Relaxed structures from a DFT study of As on C's site next to a vacancy of C in C (Fd-3m)

They can include metastable forms and reference structures, such as a clean host or a free molecule. Learned potentials proposed many of the starting structures, and made any amorphous part.

A periodic cell (AsC254, charge +1, net moment 2 μB), relaxed in r2SCAN:
255
Lattice="-7.1201 7.1201 7.1201 7.1201 -7.1201 7.1201 7.1201 7.1201 -7.1201" pbc="T T T"
C 4.463 6.229 -4.464
C 6.231 8.007 -4.451
C 7.121 3.568 -3.554
C 10.676 3.562 -3.558
C 5.354 5.341 -3.573
C 6.232 2.671 -2.667
C 9.787 2.676 -2.661
C 4.475 4.444 -2.695
C 8.011 4.455 -2.666
C 2.714 6.232 -2.704
C 6.236 6.232 -2.673
C 4.46 8.016 -2.675
C 2.673 9.795 -2.668
C 7.118 1.782 -1.775
C 5.344 3.561 -1.784
C 8.897 3.564 -1.774
C 3.593 5.338 -1.824
C 7.121 5.343 -1.779
C 5.347 7.125 -1.784
C 1.909 7.155 -1.815
C 3.584 8.926 -1.785
C 1.78 10.681 -1.778
C 2.704 4.415 -1.02
C 2.667 0.889 -0.89
C 6.226 0.893 -0.887
C 4.445 2.674 -0.899
C 8.007 2.671 -0.886
C 11.554 2.656 -0.888
C 6.23 4.451 -0.89
C 9.787 4.45 -0.887
C 4.46 6.235 -0.894
C 2.714 8.044 -0.892
C 0.894 9.789 -0.885
As 1.334 5.785 -0.444
C 3.559 0.002 0.003
C 7.117 0.002 0.003
C 1.774 1.781 -0.004
C 5.334 1.785 0.002
C 8.896 1.779 0.003
C 12.445 1.765 -0.001
C 3.533 3.586 -0.018
C 7.117 3.56 0.003
C 10.672 3.556 0.002
C 5.338 5.345 -0.004
C 8.898 5.339 0.001
C 3.593 7.165 0.003
C 1.784 8.911 0.006
C 0 10.681 0.001
C -0.036 7.155 0.131
C 2.671 -0.888 0.892
C 6.229 -0.888 0.893
C 0.888 0.889 0.889
C 4.446 0.896 0.892
C 8.007 0.89 0.893
C 11.563 0.882 0.888
C 2.653 2.688 0.874
C 6.223 2.673 0.892
C 9.785 2.668 0.892
C 0.759 4.415 0.926
C 8.006 4.448 0.892
C 4.431 4.466 0.874
C -0.925 6.232 0.936
C 6.23 6.231 0.889
C 2.704 6.36 0.926
C 0.887 8.044 0.936
C 4.475 8.035 0.896
C -0.89 9.795 0.895
C 2.674 9.798 0.895
C 0.892 11.572 0.89
C 3.562 -1.778 1.784
C 7.12 -1.781 1.78
C 1.781 0.002 1.78
C 5.342 0.001 1.786
C 8.9 -0.002 1.78
C 12.465 -0.002 1.772
C -0.006 1.775 1.779
C 3.553 1.791 1.775
C 7.118 1.777 1.786
C 10.677 1.779 1.778
C 1.76 3.586 1.754
C 5.328 3.566 1.775
C 8.897 3.557 1.784
C -0.046 5.338 1.815
C 7.117 5.338 1.78
C 3.533 5.359 1.754
C 5.344 7.124 1.779
C 1.781 7.165 1.815
C -0.007 8.926 1.806
C 3.565 8.911 1.786
C 1.78 10.687 1.784
C 0.004 12.462 1.777
C 2.67 -2.666 2.672
C 0.892 -0.888 2.669
C 4.454 -0.889 2.676
C 8.014 -0.895 2.671
C 2.67 0.896 2.668
C 6.235 0.884 2.682
C 9.793 0.889 2.666
C 0.879 2.674 2.667
C 4.445 2.674 2.667
C 8.008 2.665 2.676
C 11.563 2.667 2.673
C -0.916 4.444 2.697
C 6.223 4.449 2.668
C 9.785 4.449 2.672
C 2.653 4.466 2.653
C -2.686 6.229 2.685
C 0.884 6.235 2.682
C 4.445 6.24 2.667
C 8.007 6.227 2.669
C -0.897 8.016 2.682
C 2.675 8.035 2.697
C 0.89 9.805 2.685
C -0.883 11.572 2.665
C 8.904 -1.785 3.549
C 10.704 0.006 3.534
C 3.553 3.566 3.549
C 1.781 -1.777 3.562
C 5.343 -1.79 3.564
C 0.003 0.001 3.559
C 3.565 0.001 3.563
C 7.135 -0.017 3.578
C -1.775 1.783 3.558
C 1.78 1.785 3.555
C 5.343 1.776 3.564
C 8.909 1.776 3.564
C -0.006 3.561 3.565
C 7.118 3.554 3.563
C -1.795 5.341 3.575
C 1.774 5.345 3.56
C 5.334 5.339 3.555
C 8.896 5.338 3.562
C -0.006 7.125 3.569
C 3.558 7.124 3.565
C 7.118 7.116 3.559
C -1.784 8.903 3.566
C 1.777 8.914 3.575
C 5.336 8.894 3.558
C 8.007 -2.715 4.416
C 0.891 0.893 4.448
C 2.67 2.673 4.445
C 4.446 4.449 4.445
C 6.226 6.228 4.448
C 4.444 -2.675 4.452
C 2.671 -0.888 4.451
C 6.255 -0.909 4.477
C 4.46 0.884 4.456
C 8.028 0.864 4.477
C -0.889 2.671 4.453
C 6.235 2.659 4.456
C 8.007 4.448 4.451
C -2.677 4.452 4.459
C 0.888 4.451 4.452
C -0.895 6.232 4.457
C 2.667 6.231 4.452
C -2.672 8.007 4.453
C 0.887 8.014 4.457
C 4.448 8.008 4.453
C 5.313 -3.585 5.335
C 8.901 -3.594 5.296
C 7.084 -1.91 5.305
C 3.558 -1.781 5.342
C 1.781 0.002 5.339
C 0.003 1.782 5.339
C 3.565 1.777 5.339
C -1.776 3.568 5.343
C 1.781 3.56 5.338
C 5.342 3.554 5.339
C -3.565 5.342 5.346
C -0.001 5.343 5.343
C 3.559 5.338 5.338
C 7.117 5.337 5.339
C -1.783 7.121 5.345
C 1.776 7.12 5.343
C 5.337 7.116 5.339
C -3.562 8.895 5.336
C 3.551 8.894 5.343
C 5.357 -0.017 5.357
C 7.135 1.762 5.357
C 8.004 -4.462 6.226
C 6.195 -2.715 6.228
C 0.89 -0.889 6.23
C 4.45 -0.895 6.236
C -0.884 0.894 6.229
C 2.671 0.89 6.228
C 6.255 0.864 6.25
C -2.657 2.685 6.232
C 0.892 2.671 6.229
C 4.454 2.665 6.229
C 2.671 4.448 6.228
C 6.229 4.448 6.228
C -4.452 4.452 6.233
C -0.887 4.455 6.232
C -2.672 6.232 6.234
C 0.888 6.231 6.232
C 4.448 6.227 6.229
C 8.008 6.229 6.23
C 2.664 8.006 6.232
C 6.225 8.003 6.229
C 7.074 -3.594 7.123
C 5.328 -1.785 7.126
C 0.001 -0.001 7.118
C 3.558 -0.002 7.121
C -1.766 1.794 7.119
C 1.781 1.779 7.117
C 5.343 1.776 7.131
C -3.558 3.567 7.122
C 0.004 3.564 7.119
C 3.562 3.557 7.119
C -5.34 5.341 7.121
C -1.78 5.343 7.123
C 1.78 5.339 7.119
C 5.34 5.338 7.117
C 3.555 7.115 7.119
C 7.119 7.118 7.118
C 6.204 -4.476 8.016
C 4.44 -2.675 8.015
C 2.667 -0.893 8.01
C 0.89 0.886 8.006
C 4.444 0.889 8.015
C -0.883 2.676 8.009
C 2.67 2.668 8.006
C 4.451 4.449 8.006
C -2.669 4.454 8.012
C 0.892 4.45 8.008
C 2.668 6.227 8.008
C 6.233 6.228 8.006
C 5.327 -3.566 8.906
C 3.552 -1.782 8.904
C 1.777 -0.005 8.897
C 5.313 0.006 8.926
C 0.001 1.774 8.892
C 3.556 1.779 8.899
C -1.78 3.562 8.898
C 1.78 3.556 8.894
C 5.34 3.563 8.899
C 3.563 5.338 8.894
C -0.888 0.888 9.79
C 2.667 0.882 9.785
C -2.668 2.676 9.793
C 0.89 2.656 9.776
C 4.452 2.667 9.785
C -0.89 4.445 9.786
C 2.674 4.445 9.782
C 3.557 -3.557 10.682
C 3.551 -0.002 10.686
C 1.777 1.765 10.667
C -0.007 3.535 10.655
C 3.565 3.554 10.669
C 2.675 2.644 11.545
C 2.664 -0.892 11.574
C 0.887 0.883 11.567
C -0.897 2.658 11.565
C 1.776 -0.002 12.461
C -0.006 1.771 12.456

A periodic cell (AsC254, net moment 1 μB), relaxed in r2SCAN:
255
Lattice="-7.1201 7.1201 7.1201 7.1201 -7.1201 7.1201 7.1201 7.1201 -7.1201" pbc="T T T"
C 7.104 5.353 -5.338
C 6.222 4.453 -4.447
C 9.741 4.481 -4.441
C 3.557 3.562 -3.558
C 7.111 3.564 -3.554
C 5.335 5.342 -3.558
C 8.874 5.363 -3.557
C 3.557 7.121 -3.557
C 10.551 3.57 -3.532
C 6.221 2.672 -2.665
C 4.446 4.454 -2.666
C 7.996 4.455 -2.662
C 2.668 6.233 -2.663
C 6.226 6.232 -2.672
C 4.45 8.012 -2.67
C 2.67 9.79 -2.671
C 9.737 2.679 -2.63
C 3.557 1.784 -1.78
C 7.101 1.78 -1.762
C 10.671 1.777 -1.768
C 5.335 3.562 -1.777
C 8.871 3.562 -1.751
C 3.559 5.347 -1.774
C 7.113 5.342 -1.777
C 1.785 7.126 -1.768
C 5.345 7.122 -1.785
C 3.564 8.905 -1.779
C 2.668 0.894 -0.891
C 6.219 0.893 -0.882
C 9.784 0.886 -0.881
C 13.348 0.886 -0.884
C 4.445 2.673 -0.887
C 7.992 2.67 -0.872
C 11.564 2.665 -0.89
C 6.226 4.449 -0.887
C 9.783 4.448 -0.884
C 2.668 4.458 -0.886
C 0.893 6.234 -0.886
C 4.457 6.239 -0.883
C 2.686 8.027 -0.871
C 0.892 9.799 -0.886
C -0.002 0.002 0.003
C 3.557 0.005 -0.003
C 7.116 0.001 0.004
C 10.677 -0.003 0.007
C 1.777 1.782 -0.002
C 5.333 1.781 0.006
C 8.894 1.778 0.008
C 12.457 1.78 0.002
C 3.557 3.564 0.002
C 7.112 3.558 0.01
C 10.678 3.558 0.001
C 5.344 5.337 0.002
C 1.786 5.355 0.008
C 0.011 7.127 0.006
C 3.583 7.152 0.028
C 1.804 8.921 0.026
C 2.666 -0.885 0.887
C 9.788 -0.892 0.894
C 13.341 -0.885 0.893
C 0.888 0.894 0.89
C 4.446 0.891 0.892
C 8.006 0.888 0.895
C 11.566 0.89 0.893
C 2.668 2.673 0.889
C 6.224 2.669 0.897
C 9.789 2.667 0.893
C 8.014 4.442 0.894
C 0.892 4.458 0.89
C 4.449 4.452 0.893
C -0.885 6.233 0.889
C 6.254 6.207 0.888
C 2.687 6.256 0.908
C 0.908 8.027 0.907
C 4.577 8 0.863
C -0.892 9.79 0.892
C 2.631 9.921 0.852
C 0.863 11.594 0.886
C 3.555 -1.777 1.776
C 10.677 -1.781 1.784
C 1.776 0.005 1.779
C 5.337 -0.002 1.78
C 8.895 -0.004 1.783
C 12.454 0.004 1.782
C -0.002 1.784 1.778
C 3.558 1.781 1.78
C 7.117 1.777 1.784
C 10.678 1.779 1.782
C -1.779 3.562 1.778
C 1.78 3.564 1.779
C 5.338 3.559 1.783
C 8.902 3.555 1.782
C 0.005 5.347 1.781
C 3.564 5.346 1.786
C 7.133 5.326 1.781
C -1.779 7.121 1.778
C 5.386 7.089 1.772
C 1.807 7.152 1.805
C 0 8.905 1.786
C -1.784 10.68 1.783
C 1.745 10.723 1.779
As 4.004 9.345 2.225
C 9.786 -2.671 2.673
C 0.874 -0.876 2.67
C 4.444 -0.896 2.665
C 8.003 -0.897 2.67
C 11.566 -0.889 2.673
C -0.895 0.895 2.669
C 2.67 0.891 2.667
C 6.228 0.886 2.672
C 9.787 0.888 2.673
C -2.67 2.671 2.669
C 0.891 2.673 2.667
C 4.45 2.669 2.671
C 8.009 2.666 2.673
C 6.232 4.445 2.672
C -0.887 4.454 2.668
C 2.671 4.452 2.671
C 0.895 6.239 2.678
C 4.453 6.227 2.675
C -0.892 8.012 2.672
C 6.263 7.967 2.672
C -2.673 9.791 2.671
C 0.877 9.793 2.678
C 2.643 8 2.798
C 5.321 -1.806 3.543
C 8.893 -1.783 3.562
C -0.006 0.008 3.557
C 3.558 -0.002 3.558
C 7.115 -0.008 3.561
C -1.781 1.783 3.558
C 1.784 1.781 3.554
C 5.34 1.777 3.562
C 8.899 1.778 3.563
C -3.559 3.56 3.558
C 0.001 3.562 3.556
C 3.562 3.559 3.559
C 7.12 3.556 3.561
C -1.78 5.342 3.557
C 1.78 5.337 3.565
C 5.342 5.335 3.564
C -0.006 7.122 3.566
C 3.55 7.089 3.608
C 5.377 8.77 3.599
C -1.784 8.903 3.56
C 1.739 8.89 3.612
C 4.425 -2.702 4.423
C 7.997 -2.677 4.445
C 2.664 -0.887 4.449
C 6.222 -0.905 4.443
C 0.896 0.893 4.441
C 4.451 0.886 4.449
C -0.886 2.672 4.443
C 2.675 2.669 4.445
C 0.891 4.449 4.447
C 8.01 4.448 4.448
C -2.669 4.453 4.444
C -0.893 6.232 4.448
C -2.673 8.015 4.447
C 9.787 -4.448 4.451
C 8.011 0.888 4.456
C 6.231 2.668 4.453
C 4.45 4.445 4.454
C 2.666 6.207 4.475
C 6.234 6.22 4.456
C 0.861 8.008 4.479
C 4.45 7.967 4.484
C 5.322 -3.577 5.322
C 8.893 -3.558 5.339
C 3.551 -1.789 5.334
C 7.115 -1.784 5.337
C 1.782 0.001 5.338
C 5.34 -0.008 5.337
C 0.016 1.78 5.323
C 3.563 1.777 5.338
C 7.123 1.779 5.345
C -1.776 3.564 5.332
C 1.789 3.557 5.333
C 5.34 3.556 5.342
C 8.9 3.564 5.335
C 0.001 5.342 5.335
C 7.121 5.335 5.343
C -3.56 5.354 5.326
C -5.338 7.122 5.34
C -1.784 7.128 5.335
C 3.559 5.326 5.355
C 1.772 7.115 5.354
C 5.343 7.096 5.367
C 8.005 -4.449 6.226
C 6.223 -2.676 6.219
C 0.894 -0.892 6.228
C 4.449 -0.897 6.225
C -0.863 0.888 6.202
C 2.673 0.888 6.228
C 6.234 0.888 6.232
C -2.664 2.673 6.219
C 0.906 2.67 6.213
C 4.451 2.666 6.231
C 2.672 4.442 6.236
C 6.226 4.448 6.231
C -4.455 4.474 6.204
C -0.884 4.456 6.217
C -2.671 6.244 6.216
C 0.887 6.228 6.236
C 4.448 6.217 6.245
C 7.117 -3.558 7.115
C 1.781 -1.782 7.123
C 5.34 -1.783 7.114
C 0.012 -0.005 7.113
C 3.562 -0.004 7.117
C -1.73 1.771 7.081
C 1.786 1.779 7.116
C 5.341 1.778 7.12
C -3.563 3.603 7.087
C 0.027 3.562 7.092
C 3.56 3.555 7.124
C 7.114 3.564 7.121
C 1.781 5.338 7.123
C 5.336 5.335 7.129
C -5.346 5.35 7.115
C -1.779 5.363 7.096
C 6.229 -4.448 8.008
C 4.451 -2.671 8.008
C 2.673 -0.892 8.009
C 0.897 0.886 8.005
C 4.451 0.888 8.009
C -0.852 2.68 7.959
C 2.671 2.667 8.011
C 0.894 4.448 8.005
C 4.447 4.446 8.016
C -2.662 4.481 7.963
C -0.893 6.233 8.006
C -1.755 3.57 8.773
C 3.562 -1.781 8.898
C 1.786 -0.003 8.898
C 0.01 1.777 8.893
C 3.56 1.779 8.9
C 1.78 3.558 8.899
C -0.008 5.331 8.893
C 2.674 -2.674 9.789
C 0.903 -0.903 9.789
C 4.451 -0.889 9.787
C 2.671 0.89 9.788
C 0.888 2.665 9.785
C -0.919 4.418 9.766
C 1.787 -1.785 10.678
C 0.025 -0.023 10.685
C 3.56 0.004 10.676
C 1.78 1.78 10.679
C -0.02 3.543 10.664
C -0.917 2.649 11.545
C 2.671 -0.885 11.562
C 0.894 0.886 11.57
C -0.004 1.771 12.457
C 0.887 -0.885 13.348

A periodic cell (AsC254, charge -1), relaxed in r2SCAN:
255
Lattice="-7.1201 7.1201 7.1201 7.1201 -7.1201 7.1201 7.1201 7.1201 -7.1201" pbc="T T T"
C 7.102 5.356 -5.34
C 6.223 4.454 -4.448
C 9.739 4.485 -4.439
C 7.113 3.564 -3.556
C 5.335 5.342 -3.558
C 3.557 7.121 -3.556
C 10.55 3.575 -3.545
C 6.223 2.672 -2.666
C 4.446 4.453 -2.666
C 7.996 4.456 -2.663
C 2.667 6.233 -2.662
C 6.226 6.232 -2.671
C 4.449 8.012 -2.668
C 2.671 9.791 -2.668
C 9.739 2.681 -2.635
C 3.556 1.784 -1.781
C 7.102 1.779 -1.763
C 10.674 1.775 -1.773
C 5.335 3.561 -1.778
C 8.873 3.56 -1.754
C 3.559 5.346 -1.773
C 7.114 5.342 -1.778
C 1.786 7.128 -1.765
C 5.345 7.122 -1.784
C 3.565 8.906 -1.775
C 2.668 0.894 -0.891
C 6.22 0.893 -0.883
C 9.785 0.886 -0.883
C 13.348 0.884 -0.886
C 4.445 2.673 -0.888
C 7.993 2.671 -0.873
C 11.563 2.664 -0.894
C 6.226 4.448 -0.887
C 9.783 4.449 -0.886
C 2.667 4.457 -0.887
C 0.893 6.234 -0.885
C 4.455 6.238 -0.881
C 2.687 8.028 -0.865
C 0.897 9.796 -0.881
C 3.557 0.006 -0.003
C 7.117 0.002 0.004
C 10.677 -0.004 0.007
C 1.775 1.783 -0.003
C 5.333 1.781 0.005
C 8.895 1.778 0.007
C 12.457 1.779 -0.001
C 3.557 3.563 0.001
C 7.113 3.557 0.01
C 10.678 3.558 -0.001
C 5.345 5.336 0.002
C 1.786 5.354 0.008
C 0.013 7.128 0.008
C 3.587 7.151 0.032
C 1.81 8.928 0.032
C 2.665 -0.884 0.887
C 6.227 -0.886 0.885
C 9.788 -0.892 0.894
C 13.34 -0.884 0.894
C 0.887 0.894 0.889
C 4.446 0.892 0.891
C 8.007 0.889 0.894
C 11.566 0.891 0.892
C 2.667 2.673 0.889
C 6.224 2.669 0.896
C 9.79 2.667 0.892
C 8.015 4.441 0.894
C 0.892 4.457 0.889
C 4.449 4.451 0.892
C -0.884 6.233 0.889
C 6.255 6.204 0.89
C 2.687 6.255 0.909
C 0.914 8.028 0.909
C 4.578 7.995 0.876
C -0.89 9.791 0.892
C 2.654 9.919 0.876
C 0.863 11.596 0.89
C 3.554 -1.774 1.776
C 10.676 -1.781 1.784
C 1.775 0.006 1.779
C 5.337 -0.001 1.78
C 8.896 -0.003 1.783
C 12.453 0.005 1.781
C -0.003 1.784 1.778
C 3.558 1.781 1.78
C 7.118 1.777 1.784
C 10.678 1.779 1.781
C 1.78 3.563 1.778
C 5.338 3.558 1.783
C 8.904 3.554 1.781
C 0.005 5.346 1.781
C 3.565 5.344 1.786
C 7.135 5.324 1.78
C -1.778 7.121 1.778
C 5.389 7.085 1.769
C 1.81 7.151 1.808
C 0.003 8.906 1.786
C -1.783 10.679 1.783
C 1.744 10.73 1.769
As 4.004 9.345 2.225
C 9.786 -2.671 2.673
C 0.873 -0.874 2.671
C 4.443 -0.894 2.665
C 8.003 -0.896 2.67
C 11.565 -0.889 2.673
C -0.896 0.896 2.67
C 2.67 0.892 2.667
C 6.228 0.887 2.673
C 9.787 0.888 2.673
C -2.67 2.671 2.669
C 0.89 2.673 2.667
C 4.45 2.669 2.671
C 8.01 2.666 2.673
C 6.233 4.444 2.672
C -0.888 4.453 2.667
C 2.671 4.451 2.671
C 0.897 6.238 2.677
C 4.454 6.224 2.675
C -0.89 8.012 2.671
C 6.264 7.96 2.682
C -2.672 9.791 2.671
C 0.882 9.795 2.675
C 2.654 7.995 2.799
C 5.32 -1.805 3.542
C 10.676 -3.558 3.562
C 1.753 -1.754 3.561
C 8.892 -1.783 3.562
C -0.007 0.009 3.557
C 3.558 -0.001 3.558
C 7.116 -0.007 3.562
C -1.782 1.783 3.559
C 1.784 1.781 3.554
C 5.341 1.777 3.562
C 8.9 1.778 3.564
C -3.558 3.559 3.559
C 0.001 3.561 3.557
C 3.562 3.558 3.56
C 7.121 3.556 3.562
C -1.78 5.342 3.557
C 1.78 5.336 3.566
C 5.343 5.334 3.564
C -0.005 7.122 3.566
C 3.548 7.085 3.611
C 5.354 8.771 3.575
C -1.783 8.903 3.56
C 1.744 8.889 3.611
C 9.786 -4.448 4.45
C 4.421 -2.701 4.419
C 7.994 -2.678 4.443
C 2.663 -0.886 4.449
C 6.221 -0.904 4.443
C 0.895 0.893 4.441
C 4.451 0.887 4.45
C -0.887 2.672 4.444
C 2.675 2.669 4.446
C 0.891 4.448 4.447
C 8.011 4.447 4.449
C -2.669 4.454 4.444
C -0.893 6.232 4.447
C -2.672 8.016 4.446
C 8.012 0.888 4.458
C 6.232 2.667 4.454
C 4.451 4.444 4.454
C 2.669 6.204 4.476
C 6.235 6.217 4.457
C 0.863 8.01 4.476
C 4.46 7.96 4.486
C 5.32 -3.578 5.315
C 8.892 -3.558 5.338
C 3.552 -1.788 5.332
C 7.115 -1.784 5.336
C 1.782 0.002 5.338
C 5.341 -0.007 5.338
C 0.015 1.779 5.324
C 3.563 1.777 5.339
C 7.125 1.781 5.347
C -1.777 3.564 5.334
C 1.788 3.557 5.334
C 5.34 3.556 5.342
C 8.9 3.566 5.337
C 0.001 5.342 5.335
C 7.121 5.335 5.342
C -3.562 5.356 5.324
C -1.785 7.129 5.334
C 3.558 5.324 5.357
C 1.773 7.114 5.353
C 5.339 7.094 5.367
C 8.003 -4.451 6.224
C 6.221 -2.678 6.216
C 0.894 -0.892 6.229
C 4.448 -0.896 6.224
C -0.865 0.89 6.204
C 2.673 0.889 6.229
C 6.236 0.888 6.233
C -2.667 2.675 6.224
C 0.905 2.671 6.214
C 4.451 2.666 6.232
C 2.672 4.441 6.237
C 6.227 4.447 6.233
C -4.452 4.476 6.204
C -0.885 4.456 6.218
C -2.671 6.247 6.214
C 0.887 6.228 6.236
C 4.449 6.214 6.247
C 7.117 -7.117 7.122
C 7.116 -3.558 7.113
C 1.782 -1.782 7.122
C 5.341 -1.783 7.113
C 0.011 -0.006 7.114
C 3.562 -0.003 7.117
C -1.731 1.769 7.085
C 1.785 1.778 7.117
C 5.342 1.778 7.121
C -3.572 3.61 7.085
C 0.025 3.56 7.094
C 3.56 3.554 7.125
C 7.115 3.566 7.122
C 1.78 5.338 7.124
C 5.336 5.334 7.13
C -5.347 5.353 7.114
C -1.781 5.366 7.094
C 6.228 -4.448 8.007
C 4.451 -2.671 8.007
C 2.673 -0.892 8.009
C 0.895 0.886 8.007
C 4.452 0.888 8.009
C -0.856 2.681 7.96
C 2.671 2.667 8.011
C 0.893 4.449 8.005
C 4.448 4.445 8.017
C -2.66 4.485 7.96
C -1.766 3.575 8.772
C 5.341 -3.558 8.898
C 3.563 -1.781 8.898
C 1.785 -0.004 8.899
C 0.005 1.775 8.896
C 3.56 1.779 8.9
C 1.778 3.558 8.9
C -0.009 5.332 8.894
C 2.675 -2.675 9.79
C 0.905 -0.906 9.791
C 4.451 -0.889 9.787
C 2.671 0.891 9.787
C 0.885 2.664 9.785
C -0.922 4.419 9.763
C 1.788 -1.786 10.677
C 0.025 -0.026 10.681
C 3.56 0.005 10.674
C 1.778 1.779 10.679
C -0.026 3.542 10.662
C -0.922 2.642 11.539
C 2.672 -0.884 11.561
C 0.893 0.884 11.569
C 1.78 0.003 12.458
C -0.009 1.774 12.452
C 0.887 -0.885 13.349
